Relaxed structures: F-43m SiGe(110) on P63/mmc WS2(0001)

4 cells of SiGe(110) on 10 of WS2(0001), with [001] along [1-100]; the film is strained by +1.2% and −0.8% in the plane and +0.1% along its normal. The learned potential PET-MAD placed the film on the substrate, for up to three pairs of terminations. DFT then relaxed up to 6 Å on each side of the interface, with the rest of the substrate held and the rest of the film rigid, and the same atoms of each slab alone.

The strained slab of F-43m SiGe(110) alone (Ge48H8Si48), relaxed in r2SCAN+rVV10:
104
Lattice="0 5.4861 0 -15.837 0 0 0 0 38.4" pbc="T T F"
Ge -15.084 1.297 7.693
Ge -11.124 1.296 7.693
Ge -7.166 1.296 7.693
Ge -3.207 1.297 7.693
Si -13.104 2.435 8.464
Si -9.145 2.435 8.464
Si -5.186 2.435 8.464
Si -1.226 2.435 8.464
Si -15.081 0.166 9.866
Si -11.122 0.166 9.865
Si -7.163 0.166 9.865
Si -3.204 0.166 9.866
Ge -13.102 4.28 9.939
Ge -9.143 4.28 9.938
Ge -5.184 4.28 9.939
Ge -1.225 4.28 9.939
Ge -15.083 1.489 11.879
Ge -11.123 1.489 11.879
Ge -7.164 1.489 11.879
Ge -3.205 1.489 11.879
Si -13.103 2.862 11.899
Si -9.144 2.862 11.899
Si -5.185 2.862 11.899
Si -1.226 2.862 11.899
Si -15.083 0.125 13.856
Si -11.124 0.125 13.856
Si -7.165 0.125 13.856
Si -3.206 0.125 13.856
Ge -13.104 4.248 13.856
Ge -9.144 4.248 13.856
Ge -5.185 4.248 13.856
Ge -1.226 4.248 13.856
Ge -15.083 1.505 15.814
Ge -11.124 1.505 15.814
Ge -7.165 1.505 15.814
Ge -3.205 1.505 15.814
Si -13.104 2.869 15.814
Si -9.144 2.869 15.814
Si -5.185 2.869 15.814
Si -1.226 2.869 15.814
Si -15.083 0.125 17.772
Si -11.124 0.125 17.772
Si -7.165 0.125 17.772
Si -3.206 0.125 17.772
Ge -13.104 4.248 17.772
Ge -9.144 4.248 17.772
Ge -5.185 4.248 17.772
Ge -1.226 4.248 17.772
Ge -15.083 1.505 19.731
Ge -11.124 1.505 19.731
Ge -7.165 1.505 19.731
Ge -3.205 1.505 19.731
Si -13.104 2.869 19.73
Si -9.144 2.869 19.73
Si -5.185 2.869 19.73
Si -1.226 2.869 19.73
Si -15.083 0.125 21.689
Si -11.124 0.125 21.689
Si -7.165 0.125 21.689
Si -3.206 0.125 21.689
Ge -13.104 4.248 21.689
Ge -9.144 4.248 21.689
Ge -5.185 4.248 21.689
Ge -1.226 4.248 21.689
Ge -15.083 1.505 23.647
Ge -11.124 1.505 23.647
Ge -7.165 1.505 23.647
Ge -3.205 1.505 23.647
Si -13.104 2.869 23.647
Si -9.144 2.869 23.647
Si -5.185 2.869 23.647
Si -1.226 2.869 23.647
Si -15.081 0.123 25.604
Si -11.121 0.123 25.604
Si -7.162 0.123 25.604
Si -3.203 0.123 25.604
Ge -13.1 4.247 25.602
Ge -9.141 4.247 25.602
Ge -5.181 4.247 25.602
Ge -1.222 4.247 25.602
Ge -15.076 1.504 27.557
Ge -11.116 1.504 27.557
Ge -7.157 1.504 27.557
Ge -3.198 1.504 27.557
Si -13.098 2.864 27.558
Si -9.139 2.864 27.558
Si -5.179 2.864 27.558
Si -1.22 2.864 27.558
Si -15.076 0.11 29.495
Si -11.116 0.11 29.495
Si -7.157 0.11 29.495
Si -3.198 0.11 29.495
Ge -13.095 4.266 29.481
Ge -9.136 4.266 29.481
Ge -5.177 4.266 29.481
Ge -1.218 4.266 29.481
H -15.07 0.995 30.699
H -11.11 0.995 30.699
H -7.151 0.995 30.699
H -3.192 0.995 30.699
H -13.097 3.367 30.729
H -9.138 3.367 30.729
H -5.178 3.367 30.729
H -1.219 3.367 30.729
